Relaxed crystal structures

CsAgO2 (Cmcm), relaxed in PBEsol:
{"group": "Cmcm", "cell": {"a": 5.089, "b": 12.466, "c": 5.954}, "sites": [["Cs", "4c", 0, 0.3047, 0.25], ["Ag", "4c", 0, 0.0025, 0.25], ["O", "8f", 0, 0.1065, -0.005]]}

Cs2AgAlF6 (R-3m), relaxed in r2SCAN+rVV10:
{"group": "R-3m", "cell": {"a": 6.211, "c": 30.42}, "sites": [["Cs", "6c", 0, 0, 0.1273], ["Cs", "6c", 0, 0, 0.2803], ["Ag", "6c", 0, 0, 0.3999], ["Al", "3a", 0, 0, 0], ["Al", "3b", 0, 0, 0.5], ["F", "18h", 0.1382, -0.1382, 0.4653], ["F", "18h", 0.1962, -0.1962, 0.6323]]}

Cs2AgGaF6 (C2/m), relaxed in r2SCAN+rVV10:
{"group": "C2/m", "cell": {"a": 10.848, "b": 6.251, "c": 11.019, "beta": 110.85}, "sites": [["Cs", "4i", 0.1236, 0, 0.3839], ["Cs", "4i", 0.2866, 0, 0.8406], ["Ag", "4i", 0.398, 0, 0.2029], ["Ga", "2a", 0, 0, 0], ["Ga", "2d", 0, 0.5, 0.5], ["F", "4i", 0.6055, 0, 0.3932], ["F", "8j", 0.3903, 0.2149, 0.3921], ["F", "4i", 0.1688, 0, 0.1309], ["F", "8j", -0.0548, 0.214, 0.0918]]}

Cs2AgGaF6 (P-3m1), relaxed in r2SCAN+rVV10:
{"group": "P-3m1", "cell": {"a": 6.226, "c": 15.381}, "sites": [["Cs", "2c", 0, 0, 0.2542], ["Cs", "2d", "1/3", "2/3", 0.1048], ["Cs", "2d", "1/3", "2/3", 0.4149], ["Ag", "1b", 0, 0, 0.5], ["Ag", "2d", "1/3", "2/3", 0.8582], ["Ga", "1a", 0, 0, 0], ["Ga", "2d", "1/3", "2/3", 0.6599], ["F", "6i", 0.8572, 0.1428, 0.0712], ["F", "6i", 0.5232, 0.4768, 0.2667], ["F", "6i", 0.8119, 0.1881, 0.4099]]}

Cs2AgGaF6 (P63mc), relaxed in r2SCAN+rVV10:
{"group": "P6_3mc", "cell": {"a": 6.2, "c": 20.49}, "sites": [["Cs", "2b", "1/3", "2/3", 0.0646], ["Cs", "2b", "1/3", "2/3", 0.6803], ["Cs", "2b", "1/3", "2/3", 0.442], ["Cs", "2a", 0, 0, 0.3174], ["Ag", "2a", 0, 0, 0.1469], ["Ag", "2b", "1/3", "2/3", 0.877], ["Ga", "2a", 0, 0, -0.0013], ["Ga", "2b", "1/3", "2/3", 0.2566], ["F", "6c", 0.856, 0.144, 0.0534], ["F", "6c", 0.191, 0.809, 0.2015], ["F", "6c", 0.4797, 0.5203, 0.3084], ["F", "6c", 0.8544, 0.1456, 0.4459]]}
